Relaxed point defects in In4As3P (Pmm2)

Each is one defect in a periodic cell, named by the atoms that it adds and removes. Nearby atoms may have rearranged, and its site needn't be the most stable one. Unless it was free, the lattice is the bulk crystal's, which may come from another functional.

K in place of one In atom (As18In23KP6, charge -2), loosely relaxed in r2SCAN+rVV10:
48
Lattice="0 8.5309 -6.0316 0 8.5309 6.0316 12.7926 0 0" pbc="T T T"
As 2.079 8.588 -4.591
As 10.641 8.588 -4.601
As 6.427 8.583 -4.466
In 1.963 6.397 -3.115
In 10.623 6.409 -3.15
In 10.576 10.78 -3.097
In 6.325 6.347 -3.049
In 2.171 10.658 -2.956
In 6.351 10.785 -3.014
As 12.667 6.249 -1.588
As 4.154 6.355 -1.568
As 8.495 6.351 -1.577
As 12.739 10.706 -1.554
As 12.704 2.316 -1.539
As 8.49 10.688 -1.493
As 8.503 14.898 -1.494
As 4.294 10.561 -1.384
As 4.294 15.003 -1.386
In 12.726 8.446 -0.206
In 8.495 8.488 -0.056
In 4.37 4.258 0.018
In 8.646 4.259 0.041
In 4.227 12.781 0.032
In 12.772 12.792 0.045
In 4.305 0.094 0.063
In 4.284 8.41 0.069
In 8.507 12.792 0.069
K 0.795 4.348 0.566
P 6.524 4.261 1.433
P 10.713 4.255 1.436
As 2.046 8.471 1.443
As 10.646 8.487 1.444
P 2.108 12.788 1.476
P 6.356 12.797 1.485
P 10.628 12.791 1.467
As 6.417 8.464 1.563
P 3.25 4.269 2.279
In 10.586 6.274 2.923
In 1.975 10.657 2.935
In 10.662 10.662 2.916
In 6.36 6.266 3.022
In 6.332 10.708 2.968
In 2.165 6.414 3.097
As 8.498 10.71 4.444
As 12.731 6.364 4.495
As 4.175 10.687 4.469
In 12.749 8.628 5.844
In 8.496 8.574 5.964

K in place of one In atom (As18In23KP6), relaxed in r2SCAN+rVV10:
48
Lattice="0 8.5309 -6.0316 0 8.5309 6.0316 12.7926 0 0" pbc="T T T"
K 12.748 8.522 -4.856
As 7.035 8.523 -4.314
As 9.591 8.529 -4.178
As 3.201 8.514 -4.03
In 2.21 6.257 -3.061
In 2.197 10.769 -3.067
In 10.47 6.25 -2.969
In 10.478 10.797 -2.967
In 6.393 6.36 -2.895
In 6.394 10.677 -2.891
As 12.761 6.414 -1.644
As 12.759 10.619 -1.632
As 4.254 6.277 -1.402
As 4.246 10.743 -1.414
As 8.472 6.27 -1.315
As 8.478 10.772 -1.32
In 0 4.18 -0.153
In 0.005 8.51 -0.052
In 0.004 12.86 -0.146
In 4.225 8.511 -0.031
In 8.559 8.522 0.021
In 4.271 4.181 0.143
In 4.273 12.839 0.132
In 8.523 4.143 0.182
In 8.514 12.888 0.186
P 2.069 4.262 1.437
P 2.076 12.771 1.432
P 10.721 12.825 1.448
P 10.73 4.221 1.45
As 2.116 8.514 1.495
As 6.378 8.521 1.488
As 10.692 8.513 1.504
P 6.386 4.136 1.552
P 6.377 12.898 1.552
In 6.385 6.301 2.899
In 6.379 10.736 2.904
In 10.84 10.741 2.927
In 2.006 6.315 2.963
In 10.831 6.295 2.954
In 1.998 10.715 2.96
As 8.579 10.831 4.331
As 8.568 6.219 4.357
As 4.243 6.266 4.408
As 4.234 10.762 4.405
As 0.014 6.601 4.62
As 0.003 10.439 4.615
In 8.639 8.532 5.456
In 3.899 8.515 5.621

K in place of one In atom (As18In23KP6, charge -1, atomic moments summing to 0.6 μB), relaxed in r2SCAN+rVV10:
48
Lattice="0 8.5309 -6.0316 0 8.5309 6.0316 12.7926 0 0" pbc="T T T"
As 2.092 8.544 -4.585
As 10.686 8.55 -4.592
As 6.386 8.597 -4.482
In 2.013 6.364 -3.091
In 6.387 6.366 -3.075
In 10.75 6.372 -3.105
In 2.241 10.626 -2.985
In 10.557 10.645 -3.006
In 6.392 10.778 -3.03
As 4.219 6.388 -1.603
As 8.554 6.397 -1.604
As 12.788 10.707 -1.587
As 0.012 2.378 -1.479
As 12.772 6.17 -1.493
As 4.33 10.632 -1.414
As 8.469 10.64 -1.432
As 4.314 14.953 -1.432
As 8.463 14.952 -1.421
In 12.783 8.434 -0.214
In 4.305 4.257 -0.097
In 8.471 4.27 -0.087
In 4.284 0.065 0.013
In 8.489 0.072 0.011
In 4.293 8.448 0.019
In 8.509 8.463 0.014
In 12.788 12.795 0.021
In 4.249 12.798 0.066
In 8.536 12.79 0.068
K 0.024 4.29 0.983
P 6.387 4.266 1.432
As 2.087 8.516 1.437
As 6.403 8.462 1.549
As 10.7 8.529 1.452
P 2.117 12.795 1.46
P 6.392 12.799 1.49
P 10.667 12.794 1.462
P 10.038 4.275 1.829
P 2.796 4.258 1.87
In 2.028 10.69 2.936
In 6.398 10.696 2.947
In 6.393 6.282 3.004
In 2.22 6.431 3.037
In 10.547 6.429 3.037
In 10.767 10.704 2.957
As 4.233 10.659 4.424
As 8.556 10.673 4.433
As 12.782 6.364 4.456
In 12.789 8.64 5.831

K in place of one In atom (As18In23KP6, charge +2), loosely relaxed in r2SCAN+rVV10:
48
Lattice="0 8.5309 -6.0316 0 8.5309 6.0316 12.7926 0 0" pbc="T T T"
In 4.163 8.52 -6.019
As 10.69 8.385 -4.726
As 6.418 8.567 -4.571
As 2.157 8.72 -4.386
In 10.861 10.722 -3.707
In 2.13 6.348 -3.318
In 6.417 6.502 -2.987
In 6.855 10.632 -3.019
In 10.646 6.463 -2.916
K 2.057 10.808 -1.897
As 4.21 6.069 -1.645
As 0.086 6.412 -1.604
As 8.52 2.193 -1.535
As 8.493 6.488 -1.446
As 9.113 10.739 -1.28
As 11.648 10.717 -1.248
As 5.241 10.363 -0.851
In 3.938 8.13 -0.176
In 0.159 4.319 -0.039
In 8.483 4.315 -0.002
In 12.505 8.441 -0.01
In 4.143 4.072 0.131
In 8.575 8.545 0.128
In 4.405 12.808 0.102
In 12.591 12.904 0.107
In 8.54 12.906 0.161
As 6.201 9.003 1.143
P 10.699 4.427 1.274
P 2.096 12.695 1.304
As 1.953 8.589 1.411
P 6.391 4.163 1.503
P 2.086 4.072 1.579
P 10.602 12.928 1.648
P 6.447 12.969 1.581
As 10.587 8.487 1.732
In 2.084 6.275 2.769
In 2.136 10.745 2.946
In 6.314 6.15 3.044
In 10.683 10.778 3.024
In 6.386 10.888 3.015
In 10.688 6.242 3.062
As 8.486 6.364 4.449
As 0.069 6.352 4.473
As 4.166 6.367 4.465
As 4.251 10.615 4.467
As 0.034 10.695 4.492
In 8.498 8.525 5.909
In 0.187 8.511 5.975

K in place of one In atom (As18In23KP6, charge +1, atomic moments summing to 0.5 μB), relaxed in r2SCAN+rVV10:
48
Lattice="0 8.5309 -6.0316 0 8.5309 6.0316 12.7926 0 0" pbc="T T T"
As 10.706 8.379 -4.72
As 6.443 8.532 -4.568
As 2.163 8.745 -4.369
In 10.857 10.705 -3.672
In 2.147 6.391 -3.264
In 6.817 10.714 -3.163
In 6.382 6.418 -3.012
In 10.655 6.452 -2.916
K 1.88 10.822 -1.919
As 4.211 6.272 -1.567
As 0.082 6.412 -1.576
As 0.039 2.165 -1.503
As 4.236 2.168 -1.531
As 8.503 2.176 -1.52
As 8.49 6.48 -1.487
As 8.509 14.805 -1.508
As 9.018 10.688 -1.256
As 5.029 10.678 -1.227
As 11.565 10.709 -1.19
In 4.258 8.407 -0.084
In 4.183 0.063 0.032
In 0.188 4.321 0.009
In 8.508 4.329 -0.023
In 12.541 8.441 0.03
In 4.303 12.91 0.036
In 4.2 4.213 0.111
In 12.559 12.92 0.143
In 8.517 8.49 0.162
In 8.506 12.849 0.221
P 10.71 4.411 1.299
As 2.052 8.638 1.355
P 2.066 12.733 1.35
P 6.436 4.281 1.474
P 2.153 4.14 1.593
As 6.326 8.535 1.559
P 6.36 12.845 1.568
As 10.589 8.451 1.731
P 10.579 12.885 1.696
In 2.161 6.355 2.778
In 6.382 6.314 3.013
In 2.125 10.741 2.956
In 6.357 10.736 3.008
In 10.686 6.227 3.101
In 10.681 10.725 3.064
As 0.1 6.342 4.471
As 4.22 6.462 4.482
In 8.515 8.485 5.898
In 0.208 8.497 5.987
